Relaxed surfaces of GaCo5Mn4 (R-3m)

Miller indices refer to the conventional cell with roughly a = 4.0 Å, c = 24.7 Å. A slab's termination, or an adsorbate's site, needn't be the most stable one. Unless it was free, the lattice is the bulk crystal's, which may come from another functional.

A (11-20) slab with H added as an adsorbate (50 Co, 10 Ga, 1 H and 40 Mn atoms, net moment 0.4 μB), relaxed in RPBE with the first 60 atoms held:
101
Lattice="7.0768 0 0 -2.3589 16.7623 0 0 0 22.4516" pbc="T T F"
Ga 0 0 5.761
Ga 2.359 8.381 5.761
Mn 4.738 1.653 5.876
Mn 2.37 3.348 5.868
Mn -0.011 5.033 5.868
Mn 4.698 6.729 5.876
Mn 0.02 10.034 5.876
Mn 4.728 11.729 5.868
Mn 2.348 13.414 5.868
Mn -0.02 15.11 5.876
Co 2.363 0.868 6.026
Co 0.037 2.487 5.997
Co 4.718 4.191 5.958
Co 2.322 5.894 5.997
Co -0.004 7.514 6.026
Co 4.722 9.249 6.026
Co 2.396 10.868 5.997
Co 0 12.572 5.958
Co 4.681 14.276 5.997
Co 2.355 15.895 6.026
Co 5.913 0.828 7.937
Mn 1.18 1.689 7.937
Co 3.545 2.526 7.941
Mn 5.901 3.357 7.919
Co 1.179 4.191 7.937
Mn 3.534 5.024 7.919
Co 5.891 5.855 7.941
Mn 1.179 6.692 7.937
Co 3.523 7.553 7.937
Co 1.195 9.21 7.937
Mn 3.538 10.07 7.937
Co -1.173 10.908 7.941
Mn 1.183 11.738 7.919
Co 3.538 12.572 7.937
Mn -1.183 13.405 7.919
Co 1.173 14.236 7.941
Mn 3.538 15.073 7.937
Co -1.195 15.934 7.937
Ga 3.538 0 7.977
Ga -1.179 8.381 7.977
Ga 0 0 9.976
Co 2.344 0.846 9.976
Mn 4.73 1.695 9.976
Co 0.011 2.528 9.976
Mn 2.364 3.36 9.976
Co 4.718 4.191 9.976
Mn -0.005 5.021 9.976
Co 2.348 5.853 9.976
Mn 4.705 6.686 9.976
Co 0.015 7.535 9.976
Ga 2.359 8.381 9.976
Co 4.702 9.228 9.976
Mn 0.012 10.076 9.976
Co 2.37 10.909 9.976
Mn 4.723 11.741 9.976
Co 0 12.572 9.976
Mn 2.354 13.402 9.976
Co 4.707 14.234 9.976
Mn -0.012 15.068 9.976
Co 2.374 15.916 9.976
Ga 3.537 0.002 11.985
Co 5.906 0.836 12.02
Mn 1.174 1.697 12.012
Co 3.545 2.526 12.004
Mn 5.898 3.359 12.029
Co 1.184 4.19 12.02
Mn 3.536 5.026 12.031
Co 5.892 5.856 12.009
Mn 1.18 6.692 12.013
Co 3.523 7.553 12.014
Ga -1.179 8.381 11.977
Co 1.195 9.208 12.015
Mn 3.538 10.071 12.013
Co -1.174 10.906 12.01
Mn 1.183 11.735 12.031
Co 3.539 12.57 12.014
Mn -1.184 13.406 12.032
Co 1.176 14.234 12.007
Mn 3.542 15.072 12.012
Co -1.188 15.952 12.028
Co 0 7.509 13.925
Co 4.715 9.251 13.925
Co 2.37 15.871 13.921
Co 2.358 0.848 13.98
Co 0.017 2.497 13.952
Co 4.725 4.197 13.987
Co 2.324 5.889 13.955
Co 2.394 10.863 13.956
Co 0.004 12.565 13.994
Co 4.679 14.275 13.958
Mn 4.732 1.648 14.079
Mn 2.373 3.345 14.088
Mn -0.004 5.036 14.082
Mn 4.698 6.731 14.073
Mn 0.018 10.028 14.075
Mn 4.728 11.728 14.083
Mn 2.349 13.405 14.084
Mn -0.018 15.079 14.068
Ga 7.066 0.005 14.185
Ga 2.359 8.378 14.192
H 3.1 1.851 15.062

A (11-20) slab with H added as an adsorbate (50 Co, 10 Ga, 1 H and 40 Mn atoms, net moment 0.1 μB), relaxed in RPBE with the first 60 atoms held:
101
Lattice="7.0768 0 0 -2.3589 16.7623 0 0 0 22.4516" pbc="T T F"
Ga 0 0 5.761
Ga 2.359 8.381 5.761
Mn 4.738 1.653 5.876
Mn 2.37 3.348 5.868
Mn -0.011 5.033 5.868
Mn 4.698 6.729 5.876
Mn 0.02 10.034 5.876
Mn 4.728 11.729 5.868
Mn 2.348 13.414 5.868
Mn -0.02 15.11 5.876
Co 2.363 0.868 6.026
Co 0.037 2.487 5.997
Co 4.718 4.191 5.958
Co 2.322 5.894 5.997
Co -0.004 7.514 6.026
Co 4.722 9.249 6.026
Co 2.396 10.868 5.997
Co 0 12.572 5.958
Co 4.681 14.276 5.997
Co 2.355 15.895 6.026
Co 5.913 0.828 7.937
Mn 1.18 1.689 7.937
Co 3.545 2.526 7.941
Mn 5.901 3.357 7.919
Co 1.179 4.191 7.937
Mn 3.534 5.024 7.919
Co 5.891 5.855 7.941
Mn 1.179 6.692 7.937
Co 3.523 7.553 7.937
Co 1.195 9.21 7.937
Mn 3.538 10.07 7.937
Co -1.173 10.908 7.941
Mn 1.183 11.738 7.919
Co 3.538 12.572 7.937
Mn -1.183 13.405 7.919
Co 1.173 14.236 7.941
Mn 3.538 15.073 7.937
Co -1.195 15.934 7.937
Ga 3.538 0 7.977
Ga -1.179 8.381 7.977
Ga 0 0 9.976
Co 2.344 0.846 9.976
Mn 4.73 1.695 9.976
Co 0.011 2.528 9.976
Mn 2.364 3.36 9.976
Co 4.718 4.191 9.976
Mn -0.005 5.021 9.976
Co 2.348 5.853 9.976
Mn 4.705 6.686 9.976
Co 0.015 7.535 9.976
Ga 2.359 8.381 9.976
Co 4.702 9.228 9.976
Mn 0.012 10.076 9.976
Co 2.37 10.909 9.976
Mn 4.723 11.741 9.976
Co 0 12.572 9.976
Mn 2.354 13.402 9.976
Co 4.707 14.234 9.976
Mn -0.012 15.068 9.976
Co 2.374 15.916 9.976
Ga 3.538 0 11.979
Co 5.913 0.827 12.013
Mn 1.179 1.689 12.011
Co 3.543 2.525 12.01
Mn 5.901 3.356 12.032
Co 1.179 4.191 12.013
Mn 3.536 5.026 12.038
Co 5.89 5.855 12.017
Mn 1.18 6.691 12.019
Co 3.526 7.55 12.014
Ga 5.896 8.382 11.963
Co 1.191 9.213 12.011
Mn 3.538 10.07 12.02
Co -1.172 10.907 12.015
Mn 1.18 11.735 12.038
Co 3.538 12.57 12.012
Mn -1.184 13.405 12.032
Co 1.174 14.237 12.01
Mn 3.538 15.072 12.011
Co -1.196 15.934 12.014
Co 2.354 0.875 13.925
Co -0.033 7.542 13.945
Co 4.751 9.223 13.949
Co 2.363 15.885 13.925
Co 0.037 2.482 13.954
Co 4.717 4.18 13.995
Co 2.313 5.896 13.962
Co 2.405 10.872 13.958
Co 0.003 12.581 13.994
Co 4.681 14.28 13.953
Mn 4.737 1.645 14.074
Mn 2.367 3.348 14.084
Mn -0.011 5.022 14.084
Mn 4.684 6.714 14.103
Mn 0.033 10.04 14.104
Mn 4.727 11.739 14.082
Mn 2.35 13.413 14.083
Mn -0.02 15.115 14.074
Ga 7.076 0 14.192
Ga 2.36 8.384 14.172
H -1.092 8.504 14.915

A (11-20) slab with H added as an adsorbate (50 Co, 10 Ga, 1 H and 40 Mn atoms, net moment 0.3 μB), relaxed in RPBE with the first 60 atoms held:
101
Lattice="7.0768 0 0 -2.3589 16.7623 0 0 0 22.4516" pbc="T T F"
Ga 0 0 5.761
Ga 2.359 8.381 5.761
Mn 4.738 1.653 5.876
Mn 2.37 3.348 5.868
Mn -0.011 5.033 5.868
Mn 4.698 6.729 5.876
Mn 0.02 10.034 5.876
Mn 4.728 11.729 5.868
Mn 2.348 13.414 5.868
Mn -0.02 15.11 5.876
Co 2.363 0.868 6.026
Co 0.037 2.487 5.997
Co 4.718 4.191 5.958
Co 2.322 5.894 5.997
Co -0.004 7.514 6.026
Co 4.722 9.249 6.026
Co 2.396 10.868 5.997
Co 0 12.572 5.958
Co 4.681 14.276 5.997
Co 2.355 15.895 6.026
Co 5.913 0.828 7.937
Mn 1.18 1.689 7.937
Co 3.545 2.526 7.941
Mn 5.901 3.357 7.919
Co 1.179 4.191 7.937
Mn 3.534 5.024 7.919
Co 5.891 5.855 7.941
Mn 1.179 6.692 7.937
Co 3.523 7.553 7.937
Co 1.195 9.21 7.937
Mn 3.538 10.07 7.937
Co -1.173 10.908 7.941
Mn 1.183 11.738 7.919
Co 3.538 12.572 7.937
Mn -1.183 13.405 7.919
Co 1.173 14.236 7.941
Mn 3.538 15.073 7.937
Co -1.195 15.934 7.937
Ga 3.538 0 7.977
Ga -1.179 8.381 7.977
Ga 0 0 9.976
Co 2.344 0.846 9.976
Mn 4.73 1.695 9.976
Co 0.011 2.528 9.976
Mn 2.364 3.36 9.976
Co 4.718 4.191 9.976
Mn -0.005 5.021 9.976
Co 2.348 5.853 9.976
Mn 4.705 6.686 9.976
Co 0.015 7.535 9.976
Ga 2.359 8.381 9.976
Co 4.702 9.228 9.976
Mn 0.012 10.076 9.976
Co 2.37 10.909 9.976
Mn 4.723 11.741 9.976
Co 0 12.572 9.976
Mn 2.354 13.402 9.976
Co 4.707 14.234 9.976
Mn -0.012 15.068 9.976
Co 2.374 15.916 9.976
Ga 3.54 0.001 11.975
Co 5.913 0.83 12.015
Mn 1.179 1.688 12.013
Co 3.543 2.527 12.01
Mn 5.9 3.355 12.032
Co 1.178 4.189 12.014
Mn 3.533 5.025 12.032
Co 5.889 5.853 12.01
Mn 1.177 6.691 12.014
Co 3.517 7.555 12.022
Ga 5.895 8.381 11.982
Co 1.191 9.211 12.017
Mn 3.533 10.078 12.015
Co -1.173 10.902 12.013
Mn 1.184 11.739 12.01
Co 3.54 12.572 12.023
Mn -1.176 13.402 12.036
Co 1.178 14.238 12.015
Mn 3.541 15.07 12.018
Co -1.191 15.932 12.016
Co 2.361 0.869 13.926
Co -0.009 7.498 13.928
Co 4.694 9.249 13.931
Co 2.361 15.902 13.926
Co 0.036 2.482 13.956
Co 4.715 4.189 13.995
Co 2.318 5.894 13.958
Co 2.373 10.867 14.001
Co 0.006 12.546 14.017
Co 4.705 14.268 13.959
Mn 4.737 1.656 14.074
Mn 2.368 3.347 14.084
Mn -0.014 5.026 14.082
Mn 4.694 6.719 14.076
Mn -0.002 10.016 14.099
Mn 4.734 11.721 14.087
Mn 2.36 13.434 14.103
Mn -0.007 15.105 14.076
Ga 2.34 8.382 14.195
Ga -2.355 16.757 14.187
H 1.027 11.465 14.902

A (11-20) slab with N added as an adsorbate (50 Co, 10 Ga, 40 Mn and 1 N atoms, net moment 1.3 μB), relaxed in RPBE with the first 60 atoms held:
101
Lattice="7.0768 0 0 -2.3589 16.7623 0 0 0 22.4516" pbc="T T F"
Ga 0 0 5.761
Ga 2.359 8.381 5.761
Mn 4.738 1.653 5.876
Mn 2.37 3.348 5.868
Mn -0.011 5.033 5.868
Mn 4.698 6.729 5.876
Mn 0.02 10.034 5.876
Mn 4.728 11.729 5.868
Mn 2.348 13.414 5.868
Mn -0.02 15.11 5.876
Co 2.363 0.868 6.026
Co 0.037 2.487 5.997
Co 4.718 4.191 5.958
Co 2.322 5.894 5.997
Co -0.004 7.514 6.026
Co 4.722 9.249 6.026
Co 2.396 10.868 5.997
Co 0 12.572 5.958
Co 4.681 14.276 5.997
Co 2.355 15.895 6.026
Co 5.913 0.828 7.937
Mn 1.18 1.689 7.937
Co 3.545 2.526 7.941
Mn 5.901 3.357 7.919
Co 1.179 4.191 7.937
Mn 3.534 5.024 7.919
Co 5.891 5.855 7.941
Mn 1.179 6.692 7.937
Co 3.523 7.553 7.937
Co 1.195 9.21 7.937
Mn 3.538 10.07 7.937
Co -1.173 10.908 7.941
Mn 1.183 11.738 7.919
Co 3.538 12.572 7.937
Mn -1.183 13.405 7.919
Co 1.173 14.236 7.941
Mn 3.538 15.073 7.937
Co -1.195 15.934 7.937
Ga 3.538 0 7.977
Ga -1.179 8.381 7.977
Ga 0 0 9.976
Co 2.344 0.846 9.976
Mn 4.73 1.695 9.976
Co 0.011 2.528 9.976
Mn 2.364 3.36 9.976
Co 4.718 4.191 9.976
Mn -0.005 5.021 9.976
Co 2.348 5.853 9.976
Mn 4.705 6.686 9.976
Co 0.015 7.535 9.976
Ga 2.359 8.381 9.976
Co 4.702 9.228 9.976
Mn 0.012 10.076 9.976
Co 2.37 10.909 9.976
Mn 4.723 11.741 9.976
Co 0 12.572 9.976
Mn 2.354 13.402 9.976
Co 4.707 14.234 9.976
Mn -0.012 15.068 9.976
Co 2.374 15.916 9.976
Ga 3.529 0 11.977
Co 5.904 0.812 12.037
Mn 1.178 1.69 12.014
Co 3.541 2.531 12.01
Mn 5.903 3.357 12.031
Co 1.179 4.192 12.014
Mn 3.535 5.028 12.03
Co 5.892 5.856 12.01
Mn 1.181 6.692 12.012
Co 3.522 7.553 12.01
Ga -1.178 8.381 11.975
Co 1.196 9.211 12.019
Mn 3.542 10.07 12.01
Co -1.172 10.907 12.02
Mn 1.185 11.73 12.026
Co 3.536 12.57 12.017
Mn -1.187 13.406 12.024
Co 1.173 14.236 12.006
Mn 3.542 15.061 12.015
Co -1.186 15.919 12.019
Co 2.365 0.882 13.925
Co 0.002 7.508 13.922
Co 4.718 9.25 13.92
Co 2.412 10.87 13.946
Co 4.675 14.269 13.949
Co 2.376 15.938 13.934
Co 0.041 2.491 13.958
Co 4.714 4.202 13.993
Co 2.323 5.9 13.956
Co 0.012 12.598 13.994
Mn 4.738 1.694 14.075
Mn 2.37 3.364 14.088
Mn -0.01 5.038 14.083
Mn 4.698 6.739 14.073
Mn 0.015 10.042 14.08
Mn 4.744 11.733 14.089
Mn 2.4 13.397 14.102
Mn -0.044 15.153 14.132
Ga 0.022 0.004 14.189
Ga 2.359 8.382 14.189
N 0.884 13.84 14.984

A (11-20) slab with N added as an adsorbate (50 Co, 10 Ga, 40 Mn and 1 N atoms, net moment 1.6 μB), relaxed in RPBE with the first 60 atoms held:
101
Lattice="7.0768 0 0 -2.3589 16.7623 0 0 0 22.4516" pbc="T T F"
Ga 0 0 5.761
Ga 2.359 8.381 5.761
Mn 4.738 1.653 5.876
Mn 2.37 3.348 5.868
Mn -0.011 5.033 5.868
Mn 4.698 6.729 5.876
Mn 0.02 10.034 5.876
Mn 4.728 11.729 5.868
Mn 2.348 13.414 5.868
Mn -0.02 15.11 5.876
Co 2.363 0.868 6.026
Co 0.037 2.487 5.997
Co 4.718 4.191 5.958
Co 2.322 5.894 5.997
Co -0.004 7.514 6.026
Co 4.722 9.249 6.026
Co 2.396 10.868 5.997
Co 0 12.572 5.958
Co 4.681 14.276 5.997
Co 2.355 15.895 6.026
Co 5.913 0.828 7.937
Mn 1.18 1.689 7.937
Co 3.545 2.526 7.941
Mn 5.901 3.357 7.919
Co 1.179 4.191 7.937
Mn 3.534 5.024 7.919
Co 5.891 5.855 7.941
Mn 1.179 6.692 7.937
Co 3.523 7.553 7.937
Co 1.195 9.21 7.937
Mn 3.538 10.07 7.937
Co -1.173 10.908 7.941
Mn 1.183 11.738 7.919
Co 3.538 12.572 7.937
Mn -1.183 13.405 7.919
Co 1.173 14.236 7.941
Mn 3.538 15.073 7.937
Co -1.195 15.934 7.937
Ga 3.538 0 7.977
Ga -1.179 8.381 7.977
Ga 0 0 9.976
Co 2.344 0.846 9.976
Mn 4.73 1.695 9.976
Co 0.011 2.528 9.976
Mn 2.364 3.36 9.976
Co 4.718 4.191 9.976
Mn -0.005 5.021 9.976
Co 2.348 5.853 9.976
Mn 4.705 6.686 9.976
Co 0.015 7.535 9.976
Ga 2.359 8.381 9.976
Co 4.702 9.228 9.976
Mn 0.012 10.076 9.976
Co 2.37 10.909 9.976
Mn 4.723 11.741 9.976
Co 0 12.572 9.976
Mn 2.354 13.402 9.976
Co 4.707 14.234 9.976
Mn -0.012 15.068 9.976
Co 2.374 15.916 9.976
Ga 3.515 0.011 11.962
Co 5.902 0.828 12.014
Mn 1.171 1.685 12.015
Co 3.536 2.531 12.013
Mn 5.9 3.352 12.037
Co 1.179 4.191 12.017
Mn 3.536 5.029 12.037
Co 5.9 5.85 12.013
Mn 1.188 6.696 12.015
Co 3.534 7.553 12.014
Ga -1.156 8.37 11.962
Co 1.218 9.228 12.031
Mn 3.562 10.077 12.039
Co -1.151 10.888 12.011
Mn 1.192 11.746 12.019
Co 3.538 12.572 12.006
Mn -1.192 13.398 12.019
Co 1.151 14.255 12.011
Mn 3.515 15.067 12.039
Co -1.218 15.915 12.031
Co 2.329 0.855 13.928
Co 0.03 7.526 13.928
Co 4.833 9.2 13.938
Co 0 12.572 13.93
Co 2.244 15.943 13.938
Co 0.029 2.449 13.965
Co 4.718 4.191 14.004
Co 2.33 5.932 13.965
Co 2.474 11.043 14.002
Co 4.603 14.1 14.002
Mn 4.717 1.67 14.076
Mn 2.361 3.354 14.087
Mn -0.002 5.027 14.087
Mn 4.719 6.711 14.076
Mn 0.116 10.054 14.115
Mn 4.929 11.567 14.124
Mn 2.147 13.577 14.124
Mn -0.116 15.09 14.115
Ga 2.415 8.461 14.162
Ga 4.662 16.683 14.162
N 3.538 12.572 14.69

A (11-20) slab with N added as an adsorbate (50 Co, 10 Ga, 40 Mn and 1 N atoms, net moment 1.7 μB), relaxed in RPBE with the first 60 atoms held:
101
Lattice="7.0768 0 0 -2.3589 16.7623 0 0 0 22.4516" pbc="T T F"
Ga 0 0 5.761
Ga 2.359 8.381 5.761
Mn 4.738 1.653 5.876
Mn 2.37 3.348 5.868
Mn -0.011 5.033 5.868
Mn 4.698 6.729 5.876
Mn 0.02 10.034 5.876
Mn 4.728 11.729 5.868
Mn 2.348 13.414 5.868
Mn -0.02 15.11 5.876
Co 2.363 0.868 6.026
Co 0.037 2.487 5.997
Co 4.718 4.191 5.958
Co 2.322 5.894 5.997
Co -0.004 7.514 6.026
Co 4.722 9.249 6.026
Co 2.396 10.868 5.997
Co 0 12.572 5.958
Co 4.681 14.276 5.997
Co 2.355 15.895 6.026
Co 5.913 0.828 7.937
Mn 1.18 1.689 7.937
Co 3.545 2.526 7.941
Mn 5.901 3.357 7.919
Co 1.179 4.191 7.937
Mn 3.534 5.024 7.919
Co 5.891 5.855 7.941
Mn 1.179 6.692 7.937
Co 3.523 7.553 7.937
Co 1.195 9.21 7.937
Mn 3.538 10.07 7.937
Co -1.173 10.908 7.941
Mn 1.183 11.738 7.919
Co 3.538 12.572 7.937
Mn -1.183 13.405 7.919
Co 1.173 14.236 7.941
Mn 3.538 15.073 7.937
Co -1.195 15.934 7.937
Ga 3.538 0 7.977
Ga -1.179 8.381 7.977
Ga 0 0 9.976
Co 2.344 0.846 9.976
Mn 4.73 1.695 9.976
Co 0.011 2.528 9.976
Mn 2.364 3.36 9.976
Co 4.718 4.191 9.976
Mn -0.005 5.021 9.976
Co 2.348 5.853 9.976
Mn 4.705 6.686 9.976
Co 0.015 7.535 9.976
Ga 2.359 8.381 9.976
Co 4.702 9.228 9.976
Mn 0.012 10.076 9.976
Co 2.37 10.909 9.976
Mn 4.723 11.741 9.976
Co 0 12.572 9.976
Mn 2.354 13.402 9.976
Co 4.707 14.234 9.976
Mn -0.012 15.068 9.976
Co 2.374 15.916 9.976
Co 5.894 0.837 12.006
Mn 1.17 1.686 12.021
Co 3.534 2.523 12.01
Mn 5.893 3.359 12.029
Co 1.175 4.187 12.014
Mn 3.532 5.023 12.034
Co 5.891 5.855 12.01
Mn 1.183 6.684 12.009
Co 3.525 7.553 12.012
Ga -1.177 8.38 11.987
Co 1.206 9.192 12.006
Mn 3.557 10.078 12.024
Co -1.155 10.9 12.031
Mn 1.214 11.708 11.991
Co 3.543 12.582 12.031
Mn -1.185 13.406 12.046
Co 1.166 14.222 12.027
Mn 3.498 15.089 11.984
Ga 1.159 16.754 11.976
Co -1.214 15.934 12.053
Co 2.352 0.838 13.935
Co 0.019 7.483 13.927
Co 4.734 9.285 13.942
Co 2.425 10.888 13.949
Co 2.285 15.885 13.94
Co 0.014 2.502 13.952
Co 4.711 4.189 13.994
Co 2.32 5.9 13.958
Co 0.167 12.411 13.982
Co 4.508 14.402 13.992
Mn 4.713 1.653 14.073
Mn 2.358 3.34 14.085
Mn -0.016 5.027 14.081
Mn 4.698 6.735 14.074
Mn 0.048 9.978 14.081
Mn 4.76 11.768 14.149
Mn 2.341 13.406 14.091
Mn -0.048 15.039 14.148
Ga 7.034 0.054 14.192
Ga 2.377 8.392 14.185
N -1.187 13.405 14.509

A (11-20) slab (50 Co, 10 Ga and 40 Mn atoms), relaxed in RPBE with the first 60 atoms held:
100
Lattice="7.0768 0 0 -2.3589 16.7623 0 0 0 22.4516" pbc="T T F"
Ga 0 0 5.761
Ga 2.359 8.381 5.761
Mn 4.738 1.653 5.876
Mn 2.37 3.348 5.868
Mn -0.011 5.033 5.868
Mn 4.698 6.729 5.876
Mn 0.02 10.034 5.876
Mn 4.728 11.729 5.868
Mn 2.348 13.414 5.868
Mn -0.02 15.11 5.876
Co 2.363 0.868 6.026
Co 0.037 2.487 5.997
Co 4.718 4.191 5.958
Co 2.322 5.894 5.997
Co -0.004 7.514 6.026
Co 4.722 9.249 6.026
Co 2.396 10.868 5.997
Co 0 12.572 5.958
Co 4.681 14.276 5.997
Co 2.355 15.895 6.026
Co 5.913 0.828 7.937
Mn 1.18 1.689 7.937
Co 3.545 2.526 7.941
Mn 5.901 3.357 7.919
Co 1.179 4.191 7.937
Mn 3.534 5.024 7.919
Co 5.891 5.855 7.941
Mn 1.179 6.692 7.937
Co 3.523 7.553 7.937
Co 1.195 9.21 7.937
Mn 3.538 10.07 7.937
Co -1.173 10.908 7.941
Mn 1.183 11.738 7.919
Co 3.538 12.572 7.937
Mn -1.183 13.405 7.919
Co 1.173 14.236 7.941
Mn 3.538 15.073 7.937
Co -1.195 15.934 7.937
Ga 3.538 0 7.977
Ga -1.179 8.381 7.977
Ga 0 0 9.976
Co 2.344 0.846 9.976
Mn 4.73 1.695 9.976
Co 0.011 2.528 9.976
Mn 2.364 3.36 9.976
Co 4.718 4.191 9.976
Mn -0.005 5.021 9.976
Co 2.348 5.853 9.976
Mn 4.705 6.686 9.976
Co 0.015 7.535 9.976
Ga 2.359 8.381 9.976
Co 4.702 9.228 9.976
Mn 0.012 10.076 9.976
Co 2.37 10.909 9.976
Mn 4.723 11.741 9.976
Co 0 12.572 9.976
Mn 2.354 13.402 9.976
Co 4.707 14.234 9.976
Mn -0.012 15.068 9.976
Co 2.374 15.916 9.976
Ga 3.537 -0.001 11.976
Co 5.912 0.826 12.014
Mn 1.179 1.689 12.012
Co 3.543 2.525 12.009
Mn 5.899 3.355 12.032
Co 1.178 4.19 12.013
Mn 3.534 5.024 12.033
Co 5.891 5.853 12.011
Mn 1.179 6.69 12.013
Co 3.522 7.551 12.015
Ga 5.897 8.379 11.978
Co 1.194 9.207 12.014
Mn 3.537 10.068 12.011
Co -1.173 10.904 12.01
Mn 1.182 11.737 12.032
Co 3.536 12.571 12.014
Mn -1.185 13.404 12.037
Co 1.174 14.234 12.012
Mn 3.539 15.073 12.018
Co -1.196 15.932 12.015
Co 2.351 0.862 13.923
Co 0 7.504 13.927
Co 4.717 9.248 13.927
Co 2.353 15.882 13.925
Co 0.033 2.479 13.952
Co 4.716 4.186 13.995
Co 2.321 5.892 13.956
Co 2.394 10.862 13.954
Co -0.003 12.568 13.997
Co 4.68 14.265 13.966
Mn 4.731 1.648 14.076
Mn 2.365 3.345 14.081
Mn -0.013 5.027 14.084
Mn 4.697 6.726 14.076
Mn 0.021 10.027 14.076
Mn 4.724 11.722 14.078
Mn 2.346 13.408 14.089
Mn -0.024 15.104 14.073
Ga 2.358 8.378 14.191
Ga 4.71 16.757 14.187
